Relaxed structures from a DFT study of cyclo[CH2CH2CH2CH2CH2] adsorbed on Si-terminated CoSi2(111)

They can include metastable forms and reference structures, such as a clean host or a free molecule. Learned potentials proposed many of the starting structures, and made any amorphous part.

A slab (C5Co36H10Si72), relaxed in rev-vdW-DF2 with the first 54 atoms held:
123
Lattice="11.3475 0 0 -5.6737 9.8272 0 0 0 30" pbc="T T F"
Si 0 2.184 6
Si 3.783 2.184 6
Si 7.565 2.184 6
Si -1.891 5.46 6
Si 1.891 5.46 6
Si 5.674 5.46 6
Si -3.782 8.735 6
Si 0 8.735 6
Si 3.783 8.735 6
Co 1.891 1.092 6.772
Co 5.674 1.092 6.772
Co 9.456 1.092 6.772
Co 0 4.368 6.772
Co 3.783 4.368 6.772
Co 7.565 4.368 6.772
Co -1.891 7.643 6.772
Co 1.891 7.643 6.772
Co 5.674 7.643 6.772
Si 0 0 7.544
Si 3.783 0 7.544
Si 7.565 0 7.544
Si -1.891 3.276 7.544
Si 1.891 3.276 7.544
Si 5.674 3.276 7.544
Si -3.783 6.552 7.544
Si 0 6.552 7.544
Si 3.783 6.552 7.544
Si 1.891 1.092 9.088
Si 5.674 1.092 9.088
Si 9.456 1.092 9.088
Si 0 4.368 9.088
Si 3.783 4.368 9.088
Si 7.565 4.368 9.088
Si -1.891 7.643 9.088
Si 1.891 7.643 9.088
Si 5.674 7.643 9.088
Co 0 0 9.861
Co 3.783 0 9.861
Co 7.565 0 9.861
Co -1.891 3.276 9.861
Co 1.891 3.276 9.861
Co 5.674 3.276 9.861
Co -3.783 6.552 9.861
Co 0 6.552 9.861
Co 3.783 6.552 9.861
Si 0 2.184 10.633
Si 3.783 2.184 10.633
Si 7.565 2.184 10.633
Si -1.891 5.46 10.633
Si 1.891 5.46 10.633
Si 5.674 5.46 10.633
Si -3.782 8.735 10.633
Si 0 8.735 10.633
Si 3.783 8.735 10.633
Si -1.853 3.256 12.193
Si 1.927 3.256 12.193
Si 5.71 3.255 12.194
Si -3.745 6.532 12.193
Si 0.037 6.531 12.193
Si 3.818 6.532 12.193
Si -5.637 9.807 12.194
Si -1.855 9.806 12.193
Si 1.928 9.806 12.193
Co 0.034 2.165 12.94
Co 3.814 2.165 12.936
Co 7.6 2.164 12.936
Co -1.856 5.442 12.937
Co 1.923 5.442 12.938
Co 5.707 5.443 12.936
Co -3.749 8.718 12.939
Co 0.033 8.715 12.938
Co 3.815 8.718 12.939
Si 1.919 1.077 13.716
Si 5.702 1.076 13.708
Si 9.485 1.076 13.716
Si 0.028 4.352 13.716
Si 3.81 4.353 13.709
Si 7.593 4.352 13.706
Si -1.863 7.628 13.715
Si 1.919 7.628 13.716
Si 5.702 7.629 13.713
Si 0.03 2.168 15.259
Si 3.809 2.166 15.254
Si 7.598 2.165 15.253
Si -1.86 5.444 15.255
Si 1.919 5.445 15.256
Si 5.703 5.447 15.254
Si -3.752 8.72 15.258
Si 0.03 8.717 15.256
Si 3.812 8.72 15.258
Co 1.92 1.077 16.021
Co 5.702 1.075 16.007
Co 9.485 1.077 16.021
Co 0.028 4.353 16.02
Co 3.809 4.354 16.008
Co 7.594 4.353 16.003
Co -1.863 7.629 16.019
Co 1.92 7.629 16.02
Co 5.702 7.629 16.016
Si -1.871 3.265 16.698
Si 1.916 3.265 16.701
Si 5.696 3.263 16.668
Si -3.759 6.538 16.693
Si 0.023 6.539 16.7
Si 3.805 6.538 16.699
Si -5.651 9.814 16.7
Si -1.866 9.817 16.699
Si 1.912 9.817 16.701
H 5.763 5.294 18.869
H 7.12 2.566 19.204
H 4.799 2.642 19.287
H 8.027 4.735 19.636
C 5.904 5.249 19.966
C 6.781 2.981 20.168
H 3.793 4.629 20.199
C 5.229 2.947 20.258
C 7.184 4.47 20.294
H 5.916 6.286 20.334
C 4.797 4.389 20.584
H 4.865 2.22 20.999
H 7.252 2.368 20.951
H 7.494 4.695 21.327
H 4.777 4.544 21.677

A slab (C5Co36H10Si72), relaxed in rev-vdW-DF2 with the first 54 atoms held:
123
Lattice="11.3475 0 0 -5.6737 9.8272 0 0 0 30" pbc="T T F"
Si 0 2.184 6
Si 3.783 2.184 6
Si 7.565 2.184 6
Si -1.891 5.46 6
Si 1.891 5.46 6
Si 5.674 5.46 6
Si -3.782 8.735 6
Si 0 8.735 6
Si 3.783 8.735 6
Co 1.891 1.092 6.772
Co 5.674 1.092 6.772
Co 9.456 1.092 6.772
Co 0 4.368 6.772
Co 3.783 4.368 6.772
Co 7.565 4.368 6.772
Co -1.891 7.643 6.772
Co 1.891 7.643 6.772
Co 5.674 7.643 6.772
Si 0 0 7.544
Si 3.783 0 7.544
Si 7.565 0 7.544
Si -1.891 3.276 7.544
Si 1.891 3.276 7.544
Si 5.674 3.276 7.544
Si -3.783 6.552 7.544
Si 0 6.552 7.544
Si 3.783 6.552 7.544
Si 1.891 1.092 9.088
Si 5.674 1.092 9.088
Si 9.456 1.092 9.088
Si 0 4.368 9.088
Si 3.783 4.368 9.088
Si 7.565 4.368 9.088
Si -1.891 7.643 9.088
Si 1.891 7.643 9.088
Si 5.674 7.643 9.088
Co 0 0 9.861
Co 3.783 0 9.861
Co 7.565 0 9.861
Co -1.891 3.276 9.861
Co 1.891 3.276 9.861
Co 5.674 3.276 9.861
Co -3.783 6.552 9.861
Co 0 6.552 9.861
Co 3.783 6.552 9.861
Si 0 2.184 10.633
Si 3.783 2.184 10.633
Si 7.565 2.184 10.633
Si -1.891 5.46 10.633
Si 1.891 5.46 10.633
Si 5.674 5.46 10.633
Si -3.782 8.735 10.633
Si 0 8.735 10.633
Si 3.783 8.735 10.633
Si -1.855 3.255 12.193
Si 1.926 3.254 12.193
Si 5.709 3.256 12.194
Si -3.747 6.531 12.193
Si 0.035 6.53 12.193
Si 3.819 6.531 12.193
Si -5.638 9.807 12.193
Si -1.857 9.808 12.193
Si 1.927 9.808 12.193
Co 0.032 2.165 12.939
Co 3.814 2.166 12.938
Co 7.598 2.166 12.938
Co -1.859 5.44 12.938
Co 1.924 5.439 12.937
Co 5.706 5.441 12.939
Co -3.751 8.717 12.938
Co 0.031 8.718 12.936
Co 3.816 8.718 12.937
Si 1.918 1.077 13.716
Si 5.7 1.077 13.711
Si 9.483 1.077 13.714
Si 0.027 4.352 13.714
Si 3.81 4.352 13.715
Si 7.592 4.352 13.716
Si -1.865 7.628 13.711
Si 1.918 7.628 13.705
Si 5.701 7.628 13.715
Si 0.029 2.167 15.257
Si 3.809 2.169 15.256
Si 7.593 2.17 15.256
Si -1.864 5.443 15.256
Si 1.919 5.442 15.255
Si 5.702 5.443 15.258
Si -3.756 8.72 15.256
Si 0.025 8.721 15.255
Si 3.812 8.72 15.255
Co 1.917 1.077 16.02
Co 5.699 1.079 16.012
Co 9.484 1.078 16.018
Co 0.026 4.351 16.017
Co 3.808 4.353 16.019
Co 7.591 4.353 16.02
Co -1.866 7.629 16.012
Co 1.916 7.629 16
Co 5.7 7.629 16.019
Si -1.871 3.264 16.7
Si 1.912 3.265 16.702
Si 5.694 3.263 16.7
Si -3.761 6.54 16.7
Si 0.02 6.539 16.685
Si 3.802 6.54 16.69
Si -5.653 9.815 16.702
Si -1.87 9.815 16.697
Si 1.912 9.817 16.686
H 0.065 8.753 18.888
H 1.799 6.313 19.238
H 2.908 8.341 19.219
H -0.508 6.559 19.846
H 7.347 0.406 20.041
C 0.097 8.681 19.991
C 1.666 6.829 20.204
C 2.455 8.167 20.21
C 0.181 7.208 20.412
H -0.795 9.196 20.378
C 1.416 9.268 20.507
H 3.28 8.167 20.938
H 2.019 6.134 20.98
H -0.091 7.115 21.476
H 1.341 9.441 21.594

A slab (C5Co36H10Si72), relaxed in rev-vdW-DF2 with the first 54 atoms held:
123
Lattice="11.3475 0 0 -5.6737 9.8272 0 0 0 30" pbc="T T F"
Si 0 2.184 6
Si 3.783 2.184 6
Si 7.565 2.184 6
Si -1.891 5.46 6
Si 1.891 5.46 6
Si 5.674 5.46 6
Si -3.782 8.735 6
Si 0 8.735 6
Si 3.783 8.735 6
Co 1.891 1.092 6.772
Co 5.674 1.092 6.772
Co 9.456 1.092 6.772
Co 0 4.368 6.772
Co 3.783 4.368 6.772
Co 7.565 4.368 6.772
Co -1.891 7.643 6.772
Co 1.891 7.643 6.772
Co 5.674 7.643 6.772
Si 0 0 7.544
Si 3.783 0 7.544
Si 7.565 0 7.544
Si -1.891 3.276 7.544
Si 1.891 3.276 7.544
Si 5.674 3.276 7.544
Si -3.783 6.552 7.544
Si 0 6.552 7.544
Si 3.783 6.552 7.544
Si 1.891 1.092 9.088
Si 5.674 1.092 9.088
Si 9.456 1.092 9.088
Si 0 4.368 9.088
Si 3.783 4.368 9.088
Si 7.565 4.368 9.088
Si -1.891 7.643 9.088
Si 1.891 7.643 9.088
Si 5.674 7.643 9.088
Co 0 0 9.861
Co 3.783 0 9.861
Co 7.565 0 9.861
Co -1.891 3.276 9.861
Co 1.891 3.276 9.861
Co 5.674 3.276 9.861
Co -3.783 6.552 9.861
Co 0 6.552 9.861
Co 3.783 6.552 9.861
Si 0 2.184 10.633
Si 3.783 2.184 10.633
Si 7.565 2.184 10.633
Si -1.891 5.46 10.633
Si 1.891 5.46 10.633
Si 5.674 5.46 10.633
Si -3.782 8.735 10.633
Si 0 8.735 10.633
Si 3.783 8.735 10.633
Si -1.856 3.253 12.193
Si 1.927 3.254 12.193
Si 5.71 3.255 12.194
Si -3.748 6.53 12.193
Si 0.036 6.53 12.193
Si 3.82 6.531 12.193
Si -5.638 9.806 12.193
Si -1.856 9.807 12.193
Si 1.928 9.807 12.193
Co 0.033 2.163 12.937
Co 3.815 2.166 12.939
Co 7.598 2.165 12.939
Co -1.86 5.439 12.935
Co 1.925 5.44 12.936
Co 5.706 5.44 12.94
Co -3.751 8.717 12.937
Co 0.033 8.718 12.936
Co 3.817 8.717 12.938
Si 1.919 1.076 13.715
Si 5.701 1.077 13.714
Si 9.483 1.076 13.716
Si 0.028 4.351 13.707
Si 3.811 4.351 13.716
Si 7.591 4.351 13.716
Si -1.864 7.627 13.706
Si 1.919 7.628 13.708
Si 5.701 7.627 13.716
Si 0.028 2.164 15.255
Si 3.811 2.167 15.258
Si 7.594 2.167 15.258
Si -1.866 5.44 15.253
Si 1.923 5.441 15.254
Si 5.702 5.443 15.259
Si -3.756 8.719 15.255
Si 0.029 8.722 15.254
Si 3.813 8.719 15.256
Co 1.918 1.076 16.019
Co 5.701 1.076 16.017
Co 9.483 1.076 16.02
Co 0.027 4.349 16.005
Co 3.809 4.352 16.021
Co 7.592 4.351 16.021
Co -1.866 7.627 16.004
Co 1.92 7.628 16.007
Co 5.701 7.627 16.02
Si -1.867 3.265 16.7
Si 1.91 3.264 16.699
Si 5.695 3.262 16.701
Si -3.758 6.54 16.7
Si 0.022 6.537 16.665
Si 3.801 6.54 16.701
Si -5.652 9.814 16.7
Si -1.87 9.812 16.695
Si 1.913 9.812 16.699
H -0.04 8.494 18.873
H -1.263 5.743 19.198
H 1.055 5.844 19.243
H -2.245 7.855 19.748
C -0.124 8.431 19.974
H 2.013 7.877 20.091
C -0.914 6.134 20.17
C 0.64 6.146 20.221
C -1.359 7.604 20.353
H -0.154 9.463 20.357
C 1.041 7.603 20.529
H -1.348 5.479 20.94
H 1.043 5.438 20.96
H -1.619 7.795 21.407
H 1.115 7.757 21.618

A slab (C5Co36H10Si72), relaxed in rev-vdW-DF2 with the first 54 atoms held:
123
Lattice="11.3475 0 0 -5.6737 9.8272 0 0 0 30" pbc="T T F"
Si 0 2.184 6
Si 3.783 2.184 6
Si 7.565 2.184 6
Si -1.891 5.46 6
Si 1.891 5.46 6
Si 5.674 5.46 6
Si -3.782 8.735 6
Si 0 8.735 6
Si 3.783 8.735 6
Co 1.891 1.092 6.772
Co 5.674 1.092 6.772
Co 9.456 1.092 6.772
Co 0 4.368 6.772
Co 3.783 4.368 6.772
Co 7.565 4.368 6.772
Co -1.891 7.643 6.772
Co 1.891 7.643 6.772
Co 5.674 7.643 6.772
Si 0 0 7.544
Si 3.783 0 7.544
Si 7.565 0 7.544
Si -1.891 3.276 7.544
Si 1.891 3.276 7.544
Si 5.674 3.276 7.544
Si -3.783 6.552 7.544
Si 0 6.552 7.544
Si 3.783 6.552 7.544
Si 1.891 1.092 9.088
Si 5.674 1.092 9.088
Si 9.456 1.092 9.088
Si 0 4.368 9.088
Si 3.783 4.368 9.088
Si 7.565 4.368 9.088
Si -1.891 7.643 9.088
Si 1.891 7.643 9.088
Si 5.674 7.643 9.088
Co 0 0 9.861
Co 3.783 0 9.861
Co 7.565 0 9.861
Co -1.891 3.276 9.861
Co 1.891 3.276 9.861
Co 5.674 3.276 9.861
Co -3.783 6.552 9.861
Co 0 6.552 9.861
Co 3.783 6.552 9.861
Si 0 2.184 10.633
Si 3.783 2.184 10.633
Si 7.565 2.184 10.633
Si -1.891 5.46 10.633
Si 1.891 5.46 10.633
Si 5.674 5.46 10.633
Si -3.782 8.735 10.633
Si 0 8.735 10.633
Si 3.783 8.735 10.633
Si -1.855 3.255 12.193
Si 1.927 3.256 12.193
Si 5.711 3.256 12.193
Si -3.747 6.531 12.193
Si 0.037 6.531 12.193
Si 3.819 6.532 12.194
Si -5.639 9.808 12.193
Si -1.855 9.808 12.193
Si 1.928 9.808 12.193
Co 0.032 2.166 12.938
Co 3.816 2.167 12.937
Co 7.599 2.166 12.938
Co -1.858 5.44 12.937
Co 1.925 5.442 12.939
Co 5.707 5.441 12.938
Co -3.751 8.718 12.936
Co 0.035 8.718 12.937
Co 3.815 8.718 12.938
Si 1.919 1.078 13.71
Si 5.702 1.078 13.712
Si 9.484 1.077 13.716
Si 0.028 4.353 13.714
Si 3.81 4.353 13.715
Si 7.593 4.353 13.715
Si -1.863 7.628 13.704
Si 1.919 7.628 13.715
Si 5.701 7.628 13.713
Si 0.028 2.169 15.256
Si 3.812 2.172 15.255
Si 7.596 2.169 15.257
Si -1.862 5.443 15.255
Si 1.921 5.445 15.258
Si 5.703 5.444 15.257
Si -3.756 8.721 15.255
Si 0.031 8.721 15.255
Si 3.811 8.721 15.257
Co 1.918 1.08 16.011
Co 5.703 1.08 16.015
Co 9.484 1.078 16.02
Co 0.028 4.353 16.017
Co 3.81 4.354 16.02
Co 7.593 4.353 16.018
Co -1.865 7.63 16
Co 1.919 7.63 16.02
Co 5.7 7.63 16.015
Si -1.869 3.266 16.701
Si 1.914 3.264 16.699
Si 5.696 3.265 16.699
Si -3.76 6.54 16.69
Si 0.021 6.541 16.69
Si 3.805 6.542 16.7
Si -5.65 9.817 16.698
Si -1.867 9.818 16.68
Si 1.912 9.817 16.702
H -3.626 8.749 18.887
H -0.731 8.662 19.17
H -1.634 6.539 19.293
H 3.514 0.621 19.919
H 7.414 6.557 19.963
C -3.56 8.736 19.99
C -1.796 7.076 20.243
C -1.155 8.489 20.175
H -4.494 9.172 20.377
C -2.302 9.487 20.441
C -3.308 7.304 20.477
H -0.326 8.612 20.887
H -1.351 6.455 21.034
H -2.373 9.709 21.519
H -3.542 7.236 21.552

A slab (C5Co36H10Si72), relaxed in rev-vdW-DF2 with the first 54 atoms held:
123
Lattice="11.3475 0 0 -5.6737 9.8272 0 0 0 30" pbc="T T F"
Si 0 2.184 6
Si 3.783 2.184 6
Si 7.565 2.184 6
Si -1.891 5.46 6
Si 1.891 5.46 6
Si 5.674 5.46 6
Si -3.782 8.735 6
Si 0 8.735 6
Si 3.783 8.735 6
Co 1.891 1.092 6.772
Co 5.674 1.092 6.772
Co 9.456 1.092 6.772
Co 0 4.368 6.772
Co 3.783 4.368 6.772
Co 7.565 4.368 6.772
Co -1.891 7.643 6.772
Co 1.891 7.643 6.772
Co 5.674 7.643 6.772
Si 0 0 7.544
Si 3.783 0 7.544
Si 7.565 0 7.544
Si -1.891 3.276 7.544
Si 1.891 3.276 7.544
Si 5.674 3.276 7.544
Si -3.783 6.552 7.544
Si 0 6.552 7.544
Si 3.783 6.552 7.544
Si 1.891 1.092 9.088
Si 5.674 1.092 9.088
Si 9.456 1.092 9.088
Si 0 4.368 9.088
Si 3.783 4.368 9.088
Si 7.565 4.368 9.088
Si -1.891 7.643 9.088
Si 1.891 7.643 9.088
Si 5.674 7.643 9.088
Co 0 0 9.861
Co 3.783 0 9.861
Co 7.565 0 9.861
Co -1.891 3.276 9.861
Co 1.891 3.276 9.861
Co 5.674 3.276 9.861
Co -3.783 6.552 9.861
Co 0 6.552 9.861
Co 3.783 6.552 9.861
Si 0 2.184 10.633
Si 3.783 2.184 10.633
Si 7.565 2.184 10.633
Si -1.891 5.46 10.633
Si 1.891 5.46 10.633
Si 5.674 5.46 10.633
Si -3.782 8.735 10.633
Si 0 8.735 10.633
Si 3.783 8.735 10.633
Si -1.856 3.255 12.193
Si 1.926 3.256 12.193
Si 5.711 3.256 12.193
Si -3.747 6.53 12.193
Si 0.036 6.53 12.193
Si 3.818 6.531 12.194
Si -5.639 9.807 12.193
Si -1.856 9.807 12.193
Si 1.928 9.807 12.193
Co 0.031 2.166 12.937
Co 3.815 2.167 12.936
Co 7.599 2.166 12.938
Co -1.859 5.439 12.937
Co 1.924 5.441 12.939
Co 5.707 5.441 12.939
Co -3.751 8.715 12.936
Co 0.034 8.716 12.936
Co 3.815 8.716 12.94
Si 1.919 1.076 13.708
Si 5.701 1.076 13.709
Si 9.484 1.076 13.716
Si 0.028 4.352 13.716
Si 3.81 4.353 13.715
Si 7.592 4.352 13.716
Si -1.864 7.627 13.708
Si 1.919 7.627 13.716
Si 5.7 7.627 13.717
Si 0.027 2.168 15.256
Si 3.811 2.17 15.255
Si 7.595 2.168 15.256
Si -1.863 5.44 15.256
Si 1.919 5.443 15.258
Si 5.702 5.443 15.258
Si -3.757 8.716 15.254
Si 0.032 8.716 15.254
Si 3.811 8.719 15.259
Co 1.917 1.076 16.006
Co 5.702 1.076 16.007
Co 9.483 1.076 16.02
Co 0.027 4.352 16.019
Co 3.809 4.352 16.018
Co 7.591 4.352 16.02
Co -1.865 7.625 16.007
Co 1.918 7.627 16.021
Co 5.7 7.628 16.021
Si -1.87 3.262 16.7
Si 1.913 3.261 16.698
Si 5.695 3.261 16.698
Si -3.759 6.54 16.701
Si 0.019 6.54 16.7
Si 3.804 6.537 16.701
Si -5.65 9.816 16.701
Si -1.869 9.813 16.669
Si 1.91 9.815 16.701
H 3.808 1.955 18.897
H -3.098 9.142 19.217
H -0.783 9.017 19.268
H 5.923 1.247 19.934
H 1.653 1.402 19.957
C 3.809 1.889 20.002
C -1.167 9.396 20.231
C -2.721 9.455 20.207
H 3.846 2.919 20.389
C 4.985 1.02 20.465
C 2.58 1.102 20.47
H -3.178 8.775 20.94
H -0.789 8.712 21.005
H 5.167 1.191 21.539
H 2.427 1.269 21.549
